Relaxed surfaces of Te4BiSb (P3m1)

Miller indices refer to the conventional cell with roughly a = 4.3 Å, c = 38.5 Å. A slab's termination, or an adsorbate's site, needn't be the most stable one. Unless it was free, the lattice is the bulk crystal's, which may come from another functional.

A (0001) slab (3 Bi, 3 Sb and 12 Te atoms), relaxed in r2SCAN with the first 12 atoms held:
18
Lattice="4.3454 0 0 -2.1727 3.7633 0 0 0 49.8843" pbc="T T F"
Sb 0 2.509 13.037
Te 2.173 1.254 14.703
Te 0 0 17.921
Sb 0 2.509 19.599
Te 2.173 1.254 21.568
Sb 0 0 23.546
Te 0 2.509 25.223
Te 2.173 1.254 28.313
Te 0 0 30.072
Te 0 2.509 31.83
Te 2.173 1.254 35.002
Bi 0 0 36.745
Te 0 2.509 7.238
Bi 2.173 1.254 8.979
Te 0 0 11.068
Te 0 2.509 38.828
Bi 2.173 1.254 40.912
Te 0 0 42.648

A (11-20) slab (15 Bi, 15 Sb and 60 Te atoms), relaxed in r2SCAN with the first 18 atoms held:
90
Lattice="7.5265 0 0 0 38.7402 0 0 0 23.1509" pbc="T T F"
Te 2.509 1.719 11.575
Te 5.018 4.891 11.575
Bi 0 6.635 11.575
Te 2.509 8.72 11.575
Bi 5.018 10.803 11.575
Te 0 12.544 11.575
Te 2.509 15.86 11.575
Bi 5.018 17.606 11.575
Te 0 19.695 11.575
Sb 2.509 21.666 11.575
Te 5.018 23.333 11.575
Te 0 26.55 11.575
Sb 2.509 28.228 11.575
Te 5.018 30.198 11.575
Sb 0 32.176 11.575
Te 2.509 33.853 11.575
Te 5.018 36.942 11.575
Te 0 38.702 11.575
Te 4.938 5.019 7.137
Te 0.071 12.434 7.147
Te 2.432 16 7.096
Te 2.258 1.877 7.163
Te 2.496 8.714 7.195
Bi 7.348 6.61 7.338
Bi 5.203 10.837 7.328
Bi 4.875 17.613 7.337
Te 7.485 19.679 7.267
Te 5.082 23.294 7.344
Te 7.419 26.6 7.274
Te 4.985 30.148 7.297
Te 2.543 33.748 7.307
Sb 2.776 21.79 7.437
Sb 2.297 28.085 7.412
Sb 0.279 32.162 7.375
Te 7.467 0.553 7.524
Te 5.208 36.608 8.514
Bi 3.648 6.715 9.212
Te 6.267 8.728 9.199
Bi 1.354 10.747 9.227
Bi 1.164 17.582 9.211
Te 3.747 19.663 9.248
Te 1.258 30.112 9.245
Te 3.517 0.024 9.313
Sb 6.4 21.515 9.283
Sb 6.133 28.235 9.258
Sb 3.861 32.013 9.262
Te 1.176 4.945 9.391
Te 3.839 12.5 9.371
Te 6.164 15.878 9.35
Te 1.295 23.279 9.43
Te 3.666 26.531 9.424
Te 6.362 33.713 9.376
Te 1.344 36.982 9.432
Te 6.215 1.941 9.534
Te 6.215 1.941 13.617
Te 1.295 23.279 13.721
Te 3.666 26.531 13.727
Te 1.344 36.982 13.719
Te 3.517 0.024 13.838
Te 1.176 4.945 13.76
Te 3.839 12.5 13.78
Te 6.164 15.878 13.801
Te 6.362 33.713 13.775
Bi 3.648 6.715 13.939
Bi 1.354 10.747 13.924
Bi 1.164 17.582 13.939
Te 3.747 19.663 13.903
Sb 6.4 21.515 13.868
Sb 6.133 28.235 13.893
Te 1.258 30.112 13.906
Sb 3.861 32.013 13.888
Te 6.267 8.728 13.952
Te 5.208 36.608 14.637
Te 7.467 0.553 15.627
Sb 2.776 21.79 15.714
Sb 2.297 28.085 15.738
Bi 7.348 6.61 15.813
Bi 5.203 10.837 15.823
Bi 4.875 17.613 15.814
Te 5.082 23.294 15.807
Sb 0.279 32.162 15.776
Te 2.543 33.748 15.844
Te 7.485 19.679 15.884
Te 7.419 26.6 15.877
Te 4.985 30.148 15.854
Te 2.258 1.877 15.988
Te 4.938 5.019 16.013
Te 2.496 8.714 15.956
Te 0.071 12.434 16.004
Te 2.432 16 16.055

A (0001) slab (3 Bi, 3 Sb and 12 Te atoms), relaxed in r2SCAN with the first 12 atoms held:
18
Lattice="4.3454 0 0 -2.1727 3.7633 0 0 0 49.9829" pbc="T T F"
Sb 0 0 12.856
Te 0 2.509 14.533
Te 2.173 1.254 17.622
Te 0 0 19.381
Te 0 2.509 21.139
Te 2.173 1.254 24.311
Bi 0 0 26.055
Te 0 2.509 28.14
Bi 2.173 1.254 30.223
Te 0 0 31.964
Te 0 2.509 35.28
Bi 2.173 1.254 37.026
Te 0 0 7.238
Sb 0 2.509 8.908
Te 2.173 1.254 10.88
Te 0 0 39.109
Sb 0 2.509 41.082
Te 2.173 1.254 42.742

A (01-16) slab (12 Bi, 12 Sb and 48 Te atoms), relaxed in r2SCAN with the first 36 atoms held:
72
Lattice="4.3454 0 0 0 44.8402 0 0 0 24.9072" pbc="T T F"
Te 0 16.229 10.481
Te 2.173 28.623 10.517
Te 2.173 3.594 10.586
Bi 2.173 18.37 10.685
Te 0 20.806 10.718
Te 0 40.76 10.703
Bi 0 5.732 10.792
Te 2.173 8.165 10.825
Sb 2.173 23.14 10.809
Sb 0 30.705 10.756
Te 2.173 33.038 10.848
Bi 0 10.597 10.86
Sb 0 35.379 10.935
Te 2.173 42.912 10.901
Te 0 0.222 11.099
Te 2.173 12.732 11.067
Te 0 25.212 11.053
Te 2.173 37.46 11.175
Te 2.173 18.124 13.733
Te 0 5.489 13.837
Te 0 30.518 13.768
Bi 0 20.265 13.937
Bi 2.173 7.627 14.043
Te 2.173 22.701 13.969
Sb 2.173 32.6 14.007
Te 2.173 42.655 13.954
Te 0 10.06 14.077
Bi 2.173 12.492 14.112
Sb 0 25.036 14.06
Te 0 34.933 14.099
Sb 2.173 37.274 14.187
Te 0 44.807 14.152
Te 0 14.627 14.319
Te 2.173 27.107 14.305
Te 2.173 2.117 14.351
Te 0 39.355 14.426
Te 2.173 14.155 7.287
Te 0 1.469 7.383
Te 0 26.637 7.441
Bi 0 16.115 7.515
Te 2.173 18.86 7.505
Bi 2.173 3.429 7.601
Te 0 6.135 7.573
Sb 2.173 28.526 7.643
Te 0 31.142 7.65
Te 2.173 38.806 7.657
Sb 0 20.972 7.844
Bi 2.173 8.339 7.871
Te 0 10.639 7.921
Te 0 40.818 7.878
Te 2.173 23.221 7.975
Sb 2.173 33.241 7.966
Te 2.173 43.093 7.955
Te 0 35.508 8.112
Te 2.173 32.492 16.83
Te 0 20.198 16.867
Bi 2.173 22.506 16.927
Te 2.173 7.567 16.985
Bi 0 9.875 17.028
Sb 0 34.753 16.984
Te 0 44.598 17.098
Te 2.173 2.041 17.173
Te 0 24.699 17.191
Sb 2.173 27.29 17.181
Te 2.173 12.081 17.333
Bi 0 14.8 17.287
Te 0 29.186 17.328
Te 2.173 36.846 17.287
Sb 0 39.473 17.316
Te 0 4.037 17.419
Te 2.173 16.767 17.473
Te 2.173 41.351 17.543

A (01-13) slab (9 Bi, 9 Sb and 36 Te atoms), relaxed in r2SCAN with the first 22 atoms held:
54
Lattice="4.3454 0 0 -2.1727 40.3517 0 0 0 26.2246" pbc="T T F"
Te 0 12.043 11.149
Te 0 39.262 11.056
Te 2.173 15.577 11.425
Sb 0 28.505 11.578
Te 0 0.949 11.769
Te 2.173 4.345 12.086
Bi 0 17.605 12.141
Te 2.173 30.746 12.231
Bi 0 6.37 12.802
Te 2.173 19.961 12.761
Sb 0 32.997 12.882
Te 2.173 8.723 13.423
Sb 0 22.205 13.414
Te 2.173 34.958 13.617
Bi 0 11.073 14.045
Te 0 38.275 13.957
Te 2.173 24.156 14.152
Te 0 27.596 14.456
Te 2.173 40.315 14.669
Te 2.173 13.096 14.762
Te 0 16.63 15.038
Sb 2.173 29.558 15.191
Te 0 25.26 7.503
Te 0 14.392 7.787
Sb 2.173 27.03 8.172
Te 0 3.096 8.529
Bi 2.173 16.211 8.535
Te 0 29.615 8.817
Bi 2.173 4.961 9.192
Te 0 18.89 9.229
Sb 2.173 31.762 9.435
Te 0 7.659 9.891
Sb 2.173 20.927 9.939
Te 0 33.799 10.045
Te 2.173 37.346 10.413
Bi 2.173 9.865 10.56
Te 0 22.998 10.618
Te 2.173 26.491 10.994
Te 2.173 2.084 15.2
Te 0 5.613 15.744
Bi 2.173 18.788 15.66
Te 0 31.871 15.734
Bi 2.173 7.762 16.332
Te 0 20.968 16.278
Sb 2.173 34.388 16.345
Te 0 36.428 16.654
Sb 2.173 23.506 16.947
Te 0 9.903 17.02
Te 2.173 39.522 17.539
Te 0 25.282 17.617
Bi 2.173 12.554 17.67
Te 2.173 1.383 17.994
Te 0 14.405 18.352
Te 0 3.228 18.738
